Relaxed structures from a DFT study of an adlayer of atomic Cl on Co(0001)

They can include metastable forms and reference structures, such as a clean host or a free molecule. Learned potentials proposed many of the starting structures, and made any amorphous part.

A slab (ClCo64, net moment 104.2 μB), relaxed in rev-vdW-DF2 with the first 32 atoms held:
65
Lattice="9.913 0 0 -4.9565 8.5849 0 0 0 22.5" pbc="T T F"
Co 0 1.431 6
Co 2.478 1.431 6
Co 4.957 1.431 6
Co 7.435 1.431 6
Co -1.239 3.577 6
Co 1.239 3.577 6
Co 3.717 3.577 6
Co 6.196 3.577 6
Co -2.478 5.723 6
Co 0 5.723 6
Co 2.478 5.723 6
Co 4.957 5.723 6
Co -3.717 7.87 6
Co -1.239 7.87 6
Co 1.239 7.87 6
Co 3.717 7.87 6
Co 1.239 0.715 8.001
Co 3.717 0.715 8.001
Co 6.196 0.715 8.001
Co 8.674 0.715 8.001
Co 0 2.862 8.001
Co 2.478 2.862 8.001
Co 4.957 2.862 8.001
Co 7.435 2.862 8.001
Co -1.239 5.008 8.001
Co 1.239 5.008 8.001
Co 3.717 5.008 8.001
Co 6.196 5.008 8.001
Co -2.478 7.154 8.001
Co 0 7.154 8.001
Co 2.478 7.154 8.001
Co 4.957 7.154 8.001
Co 2.482 1.421 10.041
Co 4.966 1.428 10.035
Co 7.449 1.422 10.044
Co -1.232 3.57 10.035
Co 1.25 3.571 10.034
Co 3.727 3.571 10.034
Co 6.203 3.57 10.035
Co -2.47 5.715 10.034
Co 0.009 5.718 10.038
Co 2.489 5.717 10.034
Co 4.967 5.725 10.041
Co -1.228 7.867 10.034
Co 1.249 7.867 10.035
Co 0.01 1.419 10.062
Co -3.712 7.867 10.062
Co 3.732 7.867 10.062
Co 1.273 0.726 12.032
Co 3.733 0.71 11.974
Co 6.193 0.712 11.975
Co 8.653 0.728 12.032
Co 0.006 2.89 11.969
Co 2.488 2.865 11.973
Co 4.962 2.858 11.978
Co 7.437 2.866 11.975
Co -1.231 5.005 11.977
Co 1.246 5.004 11.976
Co 3.719 4.998 11.974
Co 6.208 4.997 11.974
Co -2.442 7.133 11.97
Co 0.007 7.149 11.977
Co 2.457 7.135 11.969
Co 4.964 7.12 12.032
Cl -4.952 8.582 13.842

A slab (ClCo64, net moment 104.3 μB), relaxed in rev-vdW-DF2 with the first 32 atoms held:
65
Lattice="9.913 0 0 -4.9565 8.5849 0 0 0 22.5" pbc="T T F"
Co 0 1.431 6
Co 2.478 1.431 6
Co 4.957 1.431 6
Co 7.435 1.431 6
Co -1.239 3.577 6
Co 1.239 3.577 6
Co 3.717 3.577 6
Co 6.196 3.577 6
Co -2.478 5.723 6
Co 0 5.723 6
Co 2.478 5.723 6
Co 4.957 5.723 6
Co -3.717 7.87 6
Co -1.239 7.87 6
Co 1.239 7.87 6
Co 3.717 7.87 6
Co 1.239 0.715 8.001
Co 3.717 0.715 8.001
Co 6.196 0.715 8.001
Co 8.674 0.715 8.001
Co 0 2.862 8.001
Co 2.478 2.862 8.001
Co 4.957 2.862 8.001
Co 7.435 2.862 8.001
Co -1.239 5.008 8.001
Co 1.239 5.008 8.001
Co 3.717 5.008 8.001
Co 6.196 5.008 8.001
Co -2.478 7.154 8.001
Co 0 7.154 8.001
Co 2.478 7.154 8.001
Co 4.957 7.154 8.001
Co 0.015 1.422 10.047
Co 4.96 1.421 10.045
Co 7.444 1.428 10.034
Co -1.23 3.572 10.038
Co 1.254 3.568 10.047
Co 3.719 3.567 10.046
Co 6.204 3.573 10.036
Co -2.47 5.718 10.036
Co 0.007 5.716 10.034
Co 2.487 5.718 10.038
Co 4.966 5.718 10.033
Co -3.708 7.873 10.046
Co -1.229 7.872 10.045
Co 1.249 7.864 10.038
Co 3.726 7.864 10.038
Co 2.487 1.425 10.07
Co 1.207 0.693 12.034
Co 3.761 0.69 12.036
Co 6.21 0.708 11.975
Co 8.672 0.709 11.975
Co -0.022 2.875 11.971
Co 2.482 2.901 12.034
Co 4.989 2.872 11.969
Co 7.44 2.856 11.98
Co -1.232 5.006 11.98
Co 1.244 5.013 11.975
Co 3.725 5.011 11.975
Co 6.197 5.007 11.979
Co -2.471 7.12 11.969
Co 0.013 7.145 11.975
Co 4.957 7.146 11.975
Co 2.485 7.15 11.981
Cl 2.485 1.427 13.836

A slab (Cl2Co64, net moment 104.2 μB), relaxed in rev-vdW-DF2 with the first 32 atoms held:
66
Lattice="9.913 0 0 -4.9565 8.5849 0 0 0 22.5" pbc="T T F"
Co 0 1.431 6
Co 2.478 1.431 6
Co 4.957 1.431 6
Co 7.435 1.431 6
Co -1.239 3.577 6
Co 1.239 3.577 6
Co 3.717 3.577 6
Co 6.196 3.577 6
Co -2.478 5.723 6
Co 0 5.723 6
Co 2.478 5.723 6
Co 4.957 5.723 6
Co -3.717 7.87 6
Co -1.239 7.87 6
Co 1.239 7.87 6
Co 3.717 7.87 6
Co 1.239 0.715 8.001
Co 3.717 0.715 8.001
Co 6.196 0.715 8.001
Co 8.674 0.715 8.001
Co 0 2.862 8.001
Co 2.478 2.862 8.001
Co 4.957 2.862 8.001
Co 7.435 2.862 8.001
Co -1.239 5.008 8.001
Co 1.239 5.008 8.001
Co 3.717 5.008 8.001
Co 6.196 5.008 8.001
Co -2.478 7.154 8.001
Co 0 7.154 8.001
Co 2.478 7.154 8.001
Co 4.957 7.154 8.001
Co 0.006 1.423 10.026
Co 2.483 1.424 10.026
Co 4.962 1.423 10.026
Co 7.439 1.424 10.026
Co -1.232 3.579 10.038
Co 1.246 3.567 10.025
Co 3.724 3.579 10.038
Co 6.202 3.567 10.025
Co -3.712 7.855 10.043
Co 1.245 7.855 10.043
Co -2.464 5.723 10.052
Co 0.001 5.723 10.053
Co 2.492 5.723 10.052
Co 4.957 5.723 10.053
Co -1.232 7.861 10.052
Co 3.724 7.861 10.052
Co 1.244 4.974 11.949
Co 6.2 4.974 11.949
Co 1.241 0.725 11.963
Co 3.72 0.746 11.962
Co 6.197 0.725 11.963
Co 8.676 0.746 11.962
Co 0.01 2.852 11.965
Co 2.479 2.854 11.966
Co 4.967 2.852 11.965
Co 7.435 2.854 11.966
Co -1.234 4.974 12.028
Co 3.722 4.974 12.028
Co -2.487 7.167 12.015
Co 0.015 7.167 12.017
Co 2.47 7.167 12.015
Co 4.972 7.167 12.017
Cl -1.238 6.435 13.84
Cl 3.719 6.435 13.84

A slab (Cl2Co64, net moment 104.7 μB), relaxed in rev-vdW-DF2 with the first 32 atoms held:
66
Lattice="9.913 0 0 -4.9565 8.5849 0 0 0 22.5" pbc="T T F"
Co 0 1.431 6
Co 2.478 1.431 6
Co 4.957 1.431 6
Co 7.435 1.431 6
Co -1.239 3.577 6
Co 1.239 3.577 6
Co 3.717 3.577 6
Co 6.196 3.577 6
Co -2.478 5.723 6
Co 0 5.723 6
Co 2.478 5.723 6
Co 4.957 5.723 6
Co -3.717 7.87 6
Co -1.239 7.87 6
Co 1.239 7.87 6
Co 3.717 7.87 6
Co 1.239 0.715 8.001
Co 3.717 0.715 8.001
Co 6.196 0.715 8.001
Co 8.674 0.715 8.001
Co 0 2.862 8.001
Co 2.478 2.862 8.001
Co 4.957 2.862 8.001
Co 7.435 2.862 8.001
Co -1.239 5.008 8.001
Co 1.239 5.008 8.001
Co 3.717 5.008 8.001
Co 6.196 5.008 8.001
Co -2.478 7.154 8.001
Co 0 7.154 8.001
Co 2.478 7.154 8.001
Co 4.957 7.154 8.001
Co 0.008 1.423 10.041
Co 2.47 1.423 10.041
Co 4.956 1.435 10.04
Co 7.435 1.435 10.04
Co -1.247 3.568 10.036
Co 1.239 3.577 10.028
Co 3.725 3.568 10.037
Co -2.484 5.725 10.046
Co 0 5.72 10.032
Co 2.478 5.72 10.031
Co 4.962 5.725 10.046
Co -1.245 7.861 10.036
Co 1.239 7.868 10.026
Co 3.723 7.86 10.036
Co 6.195 3.572 10.06
Co -3.717 7.867 10.061
Co 3.738 0.721 11.956
Co 6.196 0.68 11.961
Co 8.653 0.721 11.956
Co 1.239 0.754 12.029
Co 4.919 2.842 12.031
Co 7.473 2.842 12.03
Co 0.007 2.864 11.962
Co 2.472 2.864 11.961
Co -1.207 5.016 11.958
Co 1.24 5.003 11.975
Co 3.686 5.016 11.958
Co 6.196 5.008 11.999
Co -2.441 7.139 12.021
Co 2.473 7.15 11.967
Co 4.92 7.139 12.021
Co 0.006 7.15 11.967
Cl 6.197 3.576 13.84
Cl -3.717 7.857 13.831

A slab (Cl2Co64, net moment 104.4 μB), relaxed in rev-vdW-DF2 with the first 32 atoms held:
66
Lattice="9.913 0 0 -4.9565 8.5849 0 0 0 22.5" pbc="T T F"
Co 0 1.431 6
Co 2.478 1.431 6
Co 4.957 1.431 6
Co 7.435 1.431 6
Co -1.239 3.577 6
Co 1.239 3.577 6
Co 3.717 3.577 6
Co 6.196 3.577 6
Co -2.478 5.723 6
Co 0 5.723 6
Co 2.478 5.723 6
Co 4.957 5.723 6
Co -3.717 7.87 6
Co -1.239 7.87 6
Co 1.239 7.87 6
Co 3.717 7.87 6
Co 1.239 0.715 8.001
Co 3.717 0.715 8.001
Co 6.196 0.715 8.001
Co 8.674 0.715 8.001
Co 0 2.862 8.001
Co 2.478 2.862 8.001
Co 4.957 2.862 8.001
Co 7.435 2.862 8.001
Co -1.239 5.008 8.001
Co 1.239 5.008 8.001
Co 3.717 5.008 8.001
Co 6.196 5.008 8.001
Co -2.478 7.154 8.001
Co 0 7.154 8.001
Co 2.478 7.154 8.001
Co 4.957 7.154 8.001
Co 0.009 1.429 10.025
Co 2.493 1.425 10.037
Co 7.434 1.423 10.037
Co -1.232 3.575 10.032
Co 1.248 3.573 10.028
Co 3.732 3.579 10.045
Co 6.194 3.567 10.037
Co -2.469 5.722 10.024
Co 0.006 5.724 10.027
Co -3.717 7.863 10.036
Co -1.231 7.878 10.037
Co 1.254 7.87 10.045
Co 4.962 1.426 10.061
Co 2.489 5.721 10.051
Co 4.959 5.724 10.056
Co 3.726 7.86 10.055
Co 1.237 0.718 11.962
Co 3.683 0.695 12.028
Co 6.228 0.704 12.019
Co 8.683 0.74 11.958
Co 0.004 2.857 11.971
Co 2.452 2.871 11.958
Co 4.966 2.889 12.017
Co 7.468 2.875 11.962
Co -1.239 5.008 11.971
Co 1.216 4.992 11.964
Co 3.717 4.987 12.017
Co 6.228 4.995 11.959
Co -2.471 7.146 11.962
Co -0.002 7.124 11.958
Co 2.463 7.158 12.016
Co 4.989 7.166 12.029
Cl 4.961 1.429 13.834
Cl 3.722 6.44 13.839

A slab (Cl2Co64, net moment 104.8 μB), relaxed in rev-vdW-DF2 with the first 32 atoms held:
66
Lattice="9.913 0 0 -4.9565 8.5849 0 0 0 22.5" pbc="T T F"
Co 0 1.431 6
Co 2.478 1.431 6
Co 4.957 1.431 6
Co 7.435 1.431 6
Co -1.239 3.577 6
Co 1.239 3.577 6
Co 3.717 3.577 6
Co 6.196 3.577 6
Co -2.478 5.723 6
Co 0 5.723 6
Co 2.478 5.723 6
Co 4.957 5.723 6
Co -3.717 7.87 6
Co -1.239 7.87 6
Co 1.239 7.87 6
Co 3.717 7.87 6
Co 1.239 0.715 8.001
Co 3.717 0.715 8.001
Co 6.196 0.715 8.001
Co 8.674 0.715 8.001
Co 0 2.862 8.001
Co 2.478 2.862 8.001
Co 4.957 2.862 8.001
Co 7.435 2.862 8.001
Co -1.239 5.008 8.001
Co 1.239 5.008 8.001
Co 3.717 5.008 8.001
Co 6.196 5.008 8.001
Co -2.478 7.154 8.001
Co 0 7.154 8.001
Co 2.478 7.154 8.001
Co 4.957 7.154 8.001
Co 0.006 1.431 10.03
Co 7.44 1.428 10.027
Co -1.233 3.576 10.031
Co 1.25 3.569 10.039
Co 6.195 3.577 10.046
Co -2.478 5.714 10.038
Co 0.004 5.718 10.027
Co 2.487 5.715 10.035
Co -3.717 7.86 10.037
Co -1.233 7.872 10.034
Co 1.244 7.863 10.03
Co 3.729 7.862 10.043
Co 2.492 1.43 10.053
Co 4.956 1.429 10.053
Co 3.721 3.577 10.068
Co 4.965 5.719 10.061
Co 1.218 0.708 11.957
Co 3.721 0.682 12.026
Co 6.231 0.7 11.964
Co 8.676 0.72 11.968
Co 4.988 2.834 12.009
Co -0.003 2.86 11.972
Co 2.454 2.868 12.027
Co 7.453 2.854 11.966
Co -1.227 5.001 11.97
Co 1.235 5.008 11.963
Co 3.689 5.027 12.011
Co 6.236 4.99 12.028
Co 0.01 7.142 11.968
Co -2.451 7.158 11.956
Co 2.458 7.166 11.963
Co 4.96 7.194 12.026
Cl 3.716 2.132 13.839
Cl 4.974 5.738 13.835

A slab (Cl4Co64, net moment 104.4 μB), relaxed in rev-vdW-DF2 with the first 32 atoms held:
68
Lattice="9.913 0 0 -4.9565 8.5849 0 0 0 22.5" pbc="T T F"
Co 0 1.431 6
Co 2.478 1.431 6
Co 4.957 1.431 6
Co 7.435 1.431 6
Co -1.239 3.577 6
Co 1.239 3.577 6
Co 3.717 3.577 6
Co 6.196 3.577 6
Co -2.478 5.723 6
Co 0 5.723 6
Co 2.478 5.723 6
Co 4.957 5.723 6
Co -3.717 7.87 6
Co -1.239 7.87 6
Co 1.239 7.87 6
Co 3.717 7.87 6
Co 1.239 0.715 8.001
Co 3.717 0.715 8.001
Co 6.196 0.715 8.001
Co 8.674 0.715 8.001
Co 0 2.862 8.001
Co 2.478 2.862 8.001
Co 4.957 2.862 8.001
Co 7.435 2.862 8.001
Co -1.239 5.008 8.001
Co 1.239 5.008 8.001
Co 3.717 5.008 8.001
Co 6.196 5.008 8.001
Co -2.478 7.154 8.001
Co 0 7.154 8.001
Co 2.478 7.154 8.001
Co 4.957 7.154 8.001
Co 0.009 1.434 10.033
Co 2.473 1.434 10.034
Co 4.965 1.434 10.033
Co 7.429 1.433 10.034
Co -1.238 3.576 10.042
Co 1.241 3.568 10.033
Co 3.719 3.576 10.042
Co 6.197 3.567 10.034
Co -2.469 5.726 10.033
Co -0.005 5.726 10.034
Co 2.488 5.726 10.034
Co 4.951 5.726 10.034
Co -3.716 7.869 10.042
Co -1.237 7.86 10.033
Co 1.24 7.869 10.042
Co 3.719 7.86 10.033
Co 3.719 0.714 11.92
Co 8.676 0.715 11.919
Co 1.241 5.007 11.919
Co 6.198 5.006 11.919
Co 1.241 0.705 12
Co 6.197 0.705 12
Co -0.005 2.864 11.998
Co 2.487 2.865 11.999
Co 4.951 2.864 11.998
Co 7.444 2.865 12.001
Co -1.238 4.998 12
Co 3.719 4.998 12
Co -2.484 7.157 11.998
Co 0.009 7.157 12
Co 2.473 7.157 11.998
Co 4.966 7.157 12
Cl 1.24 2.146 13.835
Cl 6.196 2.146 13.836
Cl -1.239 6.438 13.836
Cl 3.717 6.438 13.836

A slab (Cl4Co64, net moment 105 μB), relaxed in rev-vdW-DF2 with the first 32 atoms held:
68
Lattice="9.913 0 0 -4.9565 8.5849 0 0 0 22.5" pbc="T T F"
Co 0 1.431 6
Co 2.478 1.431 6
Co 4.957 1.431 6
Co 7.435 1.431 6
Co -1.239 3.577 6
Co 1.239 3.577 6
Co 3.717 3.577 6
Co 6.196 3.577 6
Co -2.478 5.723 6
Co 0 5.723 6
Co 2.478 5.723 6
Co 4.957 5.723 6
Co -3.717 7.87 6
Co -1.239 7.87 6
Co 1.239 7.87 6
Co 3.717 7.87 6
Co 1.239 0.715 8.001
Co 3.717 0.715 8.001
Co 6.196 0.715 8.001
Co 8.674 0.715 8.001
Co 0 2.862 8.001
Co 2.478 2.862 8.001
Co 4.957 2.862 8.001
Co 7.435 2.862 8.001
Co -1.239 5.008 8.001
Co 1.239 5.008 8.001
Co 3.717 5.008 8.001
Co 6.196 5.008 8.001
Co -2.478 7.154 8.001
Co 0 7.154 8.001
Co 2.478 7.154 8.001
Co 4.957 7.154 8.001
Co -0.001 1.423 10.048
Co 2.473 1.435 10.039
Co 4.965 1.426 10.021
Co 7.434 1.432 10.047
Co -1.236 3.574 10.045
Co 3.712 3.579 10.036
Co 6.205 3.583 10.036
Co -2.478 5.722 10.048
Co 0.001 5.709 10.03
Co 2.483 5.722 10.043
Co 4.959 5.71 10.033
Co -3.708 7.873 10.033
Co -1.247 7.859 10.028
Co 1.246 7.875 10.036
Co 3.715 7.87 10.028
Co 1.24 3.578 10.054
Co 3.736 0.702 11.94
Co 4.941 2.867 11.938
Co -0.002 7.173 11.936
Co 4.959 7.172 11.929
Co 1.241 0.696 12.007
Co 6.156 0.706 12.014
Co 8.67 0.689 11.995
Co 2.506 2.835 12.002
Co 0.012 2.875 11.993
Co 7.431 2.86 11.994
Co -1.219 4.998 12.001
Co 1.216 5.024 11.998
Co 3.74 4.994 12.013
Co 6.172 4.994 12.006
Co -2.472 7.176 12.015
Co 2.481 7.155 11.99
Cl 7.412 1.427 13.835
Cl 1.254 2.131 13.836
Cl -2.48 5.709 13.83
Cl 2.491 5.743 13.838

A slab (Cl4Co64, net moment 104.6 μB), relaxed in rev-vdW-DF2 with the first 32 atoms held:
68
Lattice="9.913 0 0 -4.9565 8.5849 0 0 0 22.5" pbc="T T F"
Co 0 1.431 6
Co 2.478 1.431 6
Co 4.957 1.431 6
Co 7.435 1.431 6
Co -1.239 3.577 6
Co 1.239 3.577 6
Co 3.717 3.577 6
Co 6.196 3.577 6
Co -2.478 5.723 6
Co 0 5.723 6
Co 2.478 5.723 6
Co 4.957 5.723 6
Co -3.717 7.87 6
Co -1.239 7.87 6
Co 1.239 7.87 6
Co 3.717 7.87 6
Co 1.239 0.715 8.001
Co 3.717 0.715 8.001
Co 6.196 0.715 8.001
Co 8.674 0.715 8.001
Co 0 2.862 8.001
Co 2.478 2.862 8.001
Co 4.957 2.862 8.001
Co 7.435 2.862 8.001
Co -1.239 5.008 8.001
Co 1.239 5.008 8.001
Co 3.717 5.008 8.001
Co 6.196 5.008 8.001
Co -2.478 7.154 8.001
Co 0 7.154 8.001
Co 2.478 7.154 8.001
Co 4.957 7.154 8.001
Co 0.004 1.431 10.043
Co 2.471 1.427 10.021
Co 4.963 1.432 10.036
Co 7.436 1.426 10.045
Co -1.238 3.578 10.044
Co 1.232 3.57 10.021
Co 3.724 3.581 10.031
Co 6.196 3.564 10.034
Co -2.47 5.726 10.033
Co -0.004 5.728 10.04
Co 2.484 5.726 10.036
Co 4.947 5.727 10.033
Co -3.715 7.867 10.044
Co -1.236 7.862 10.04
Co 1.24 7.869 10.041
Co 3.715 7.872 10.046
Co 3.698 0.725 11.932
Co 2.495 2.872 11.938
Co 1.24 4.985 11.932
Co 6.198 5.008 11.918
Co 1.266 0.71 12.004
Co 6.192 0.707 11.998
Co 8.683 0.721 11.979
Co 0.011 2.886 12.005
Co 4.939 2.863 12.008
Co 7.424 2.881 11.992
Co -1.237 4.999 12.004
Co 3.71 4.991 12.008
Co 4.969 7.134 11.989
Co -2.482 7.158 12.002
Co 0.01 7.159 12.005
Co 2.471 7.155 11.998
Cl 0.037 1.447 13.835
Cl 6.179 2.148 13.835
Cl -1.237 6.442 13.839
Cl 3.716 6.425 13.834

A slab (Cl4Co64, net moment 104.8 μB), relaxed in rev-vdW-DF2 with the first 32 atoms held:
68
Lattice="9.913 0 0 -4.9565 8.5849 0 0 0 22.5" pbc="T T F"
Co 0 1.431 6
Co 2.478 1.431 6
Co 4.957 1.431 6
Co 7.435 1.431 6
Co -1.239 3.577 6
Co 1.239 3.577 6
Co 3.717 3.577 6
Co 6.196 3.577 6
Co -2.478 5.723 6
Co 0 5.723 6
Co 2.478 5.723 6
Co 4.957 5.723 6
Co -3.717 7.87 6
Co -1.239 7.87 6
Co 1.239 7.87 6
Co 3.717 7.87 6
Co 1.239 0.715 8.001
Co 3.717 0.715 8.001
Co 6.196 0.715 8.001
Co 8.674 0.715 8.001
Co 0 2.862 8.001
Co 2.478 2.862 8.001
Co 4.957 2.862 8.001
Co 7.435 2.862 8.001
Co -1.239 5.008 8.001
Co 1.239 5.008 8.001
Co 3.717 5.008 8.001
Co 6.196 5.008 8.001
Co -2.478 7.154 8.001
Co 0 7.154 8.001
Co 2.478 7.154 8.001
Co 4.957 7.154 8.001
Co 0.005 1.423 10.049
Co 2.479 1.432 10.043
Co 4.955 1.425 10.019
Co 7.445 1.434 10.041
Co -1.238 3.577 10.045
Co 1.238 3.574 10.035
Co 3.713 3.582 10.035
Co 6.204 3.57 10.023
Co -2.473 5.727 10.032
Co 0.006 5.717 10.046
Co 2.485 5.724 10.047
Co 4.951 5.719 10.022
Co -3.711 7.872 10.03
Co 1.244 7.856 10.035
Co 3.711 7.875 10.034
Co -1.235 7.87 10.055
Co 6.183 0.705 11.938
Co 4.979 2.868 11.941
Co 6.177 4.998 11.939
Co 4.974 7.162 11.937
Co 1.246 0.692 12.001
Co 3.753 0.734 12
Co 8.673 0.697 12.009
Co -0.007 2.877 11.985
Co 2.483 2.862 11.987
Co 7.406 2.866 12.013
Co -1.239 5.013 11.986
Co 1.249 4.989 11.986
Co 3.757 4.994 12.013
Co -2.501 7.131 11.999
Co -0.004 7.173 11.999
Co 2.479 7.177 12.013
Cl 2.498 1.458 13.836
Cl 8.66 2.158 13.831
Cl 2.501 5.713 13.83
Cl -1.253 6.422 13.836

A slab (Cl5Co64, net moment 105 μB), relaxed in rev-vdW-DF2 with the first 32 atoms held:
69
Lattice="9.913 0 0 -4.9565 8.5849 0 0 0 22.5" pbc="T T F"
Co 0 1.431 6
Co 2.478 1.431 6
Co 4.957 1.431 6
Co 7.435 1.431 6
Co -1.239 3.577 6
Co 1.239 3.577 6
Co 3.717 3.577 6
Co 6.196 3.577 6
Co -2.478 5.723 6
Co 0 5.723 6
Co 2.478 5.723 6
Co 4.957 5.723 6
Co -3.717 7.87 6
Co -1.239 7.87 6
Co 1.239 7.87 6
Co 3.717 7.87 6
Co 1.239 0.715 8.001
Co 3.717 0.715 8.001
Co 6.196 0.715 8.001
Co 8.674 0.715 8.001
Co 0 2.862 8.001
Co 2.478 2.862 8.001
Co 4.957 2.862 8.001
Co 7.435 2.862 8.001
Co -1.239 5.008 8.001
Co 1.239 5.008 8.001
Co 3.717 5.008 8.001
Co 6.196 5.008 8.001
Co -2.478 7.154 8.001
Co 0 7.154 8.001
Co 2.478 7.154 8.001
Co 4.957 7.154 8.001
Co -0.004 1.433 10.039
Co 2.477 1.426 10.037
Co 4.956 1.433 10.041
Co 7.437 1.432 10.037
Co -1.24 3.575 10.036
Co 1.244 3.585 10.046
Co 3.715 3.572 10.019
Co 6.189 3.578 10.047
Co -2.479 5.715 10.029
Co 4.963 5.728 10.023
Co -3.727 7.873 10.035
Co -1.231 7.877 10.024
Co 1.24 7.878 10.044
Co 3.714 7.865 10.038
Co 0.006 5.717 10.062
Co 2.464 5.721 10.05
Co 3.75 5.01 11.927
Co -2.459 7.164 11.925
Co 1.252 0.688 11.988
Co 3.704 0.702 11.997
Co 6.207 0.742 11.992
Co 8.668 0.719 11.991
Co -0.002 2.863 11.967
Co 2.486 2.86 11.974
Co 4.93 2.881 11.984
Co 7.456 2.866 11.988
Co -1.264 5.023 11.983
Co 6.186 5.015 12.004
Co -0.023 7.149 11.985
Co 4.956 7.131 11.997
Co 2.479 7.16 11.978
Co 1.252 5.016 12.116
Cl 4.917 1.475 13.831
Cl -2.481 4.312 13.839
Cl 4.929 8.525 13.831
Cl 1.267 3.306 13.858
Cl 1.242 6.682 13.859

A slab (Cl5Co64, net moment 105.1 μB), relaxed in rev-vdW-DF2 with the first 32 atoms held:
69
Lattice="9.913 0 0 -4.9565 8.5849 0 0 0 22.5" pbc="T T F"
Co 0 1.431 6
Co 2.478 1.431 6
Co 4.957 1.431 6
Co 7.435 1.431 6
Co -1.239 3.577 6
Co 1.239 3.577 6
Co 3.717 3.577 6
Co 6.196 3.577 6
Co -2.478 5.723 6
Co 0 5.723 6
Co 2.478 5.723 6
Co 4.957 5.723 6
Co -3.717 7.87 6
Co -1.239 7.87 6
Co 1.239 7.87 6
Co 3.717 7.87 6
Co 1.239 0.715 8.001
Co 3.717 0.715 8.001
Co 6.196 0.715 8.001
Co 8.674 0.715 8.001
Co 0 2.862 8.001
Co 2.478 2.862 8.001
Co 4.957 2.862 8.001
Co 7.435 2.862 8.001
Co -1.239 5.008 8.001
Co 1.239 5.008 8.001
Co 3.717 5.008 8.001
Co 6.196 5.008 8.001
Co -2.478 7.154 8.001
Co 0 7.154 8.001
Co 2.478 7.154 8.001
Co 4.957 7.154 8.001
Co 0.011 1.437 10.023
Co 2.474 1.419 10.029
Co 4.952 1.432 10.043
Co 7.428 1.431 10.025
Co -1.243 3.569 10.044
Co 3.72 3.578 10.016
Co 6.196 3.576 10.036
Co -2.474 5.722 10.028
Co 2.472 5.716 10.046
Co 4.959 5.723 10.031
Co -3.72 7.871 10.04
Co -1.241 7.864 10.039
Co 1.242 7.868 10.035
Co 3.716 7.863 10.017
Co 1.231 3.591 10.056
Co 0.009 5.721 10.059
Co 8.657 0.728 11.922
Co 2.488 2.831 11.931
Co 1.236 0.74 12.011
Co 3.723 0.735 11.994
Co 6.21 0.696 11.989
Co -0.002 2.834 12
Co 7.423 2.835 11.998
Co 4.925 2.874 11.982
Co -1.239 5.024 11.975
Co 3.722 4.995 11.966
Co 6.198 5.002 11.973
Co -2.482 7.131 11.984
Co -0.02 7.17 11.979
Co 2.5 7.176 11.973
Co 4.952 7.159 11.976
Co 1.244 4.999 12.114
Cl 6.142 3.597 13.829
Cl -3.729 7.866 13.829
Cl 0.002 8.578 13.834
Cl -0.183 4.181 13.852
Cl 2.771 5.882 13.851

A slab (Cl5Co64, net moment 105 μB), relaxed in rev-vdW-DF2 with the first 32 atoms held:
69
Lattice="9.913 0 0 -4.9565 8.5849 0 0 0 22.5" pbc="T T F"
Co 0 1.431 6
Co 2.478 1.431 6
Co 4.957 1.431 6
Co 7.435 1.431 6
Co -1.239 3.577 6
Co 1.239 3.577 6
Co 3.717 3.577 6
Co 6.196 3.577 6
Co -2.478 5.723 6
Co 0 5.723 6
Co 2.478 5.723 6
Co 4.957 5.723 6
Co -3.717 7.87 6
Co -1.239 7.87 6
Co 1.239 7.87 6
Co 3.717 7.87 6
Co 1.239 0.715 8.001
Co 3.717 0.715 8.001
Co 6.196 0.715 8.001
Co 8.674 0.715 8.001
Co 0 2.862 8.001
Co 2.478 2.862 8.001
Co 4.957 2.862 8.001
Co 7.435 2.862 8.001
Co -1.239 5.008 8.001
Co 1.239 5.008 8.001
Co 3.717 5.008 8.001
Co 6.196 5.008 8.001
Co -2.478 7.154 8.001
Co 0 7.154 8.001
Co 2.478 7.154 8.001
Co 4.957 7.154 8.001
Co 0.002 1.435 10.037
Co 2.477 1.423 10.022
Co 4.952 1.435 10.046
Co 7.434 1.427 10.036
Co -1.247 3.572 10.044
Co 3.719 3.581 10.018
Co 6.193 3.577 10.041
Co -2.481 5.713 10.024
Co 2.473 5.715 10.045
Co 4.959 5.726 10.035
Co -3.726 7.876 10.035
Co -1.234 7.874 10.029
Co 1.24 7.871 10.035
Co 3.713 7.872 10.039
Co 1.233 3.59 10.051
Co 0.007 5.72 10.062
Co 2.49 2.831 11.928
Co -2.479 7.132 11.927
Co 1.257 0.726 11.998
Co 3.703 0.719 12.004
Co 6.201 0.694 11.987
Co 8.665 0.718 11.991
Co 7.415 2.837 11.992
Co -0.007 2.856 11.978
Co 4.924 2.874 11.984
Co -1.249 5.029 11.986
Co 3.721 5 11.973
Co 6.199 5.025 11.996
Co -0.028 7.166 11.983
Co 2.474 7.154 11.965
Co 4.984 7.154 11.988
Co 1.237 4.991 12.117
Cl 0.036 0.052 13.83
Cl 6.135 3.589 13.831
Cl -0.021 8.576 13.839
Cl -0.209 4.166 13.857
Cl 2.721 5.832 13.855
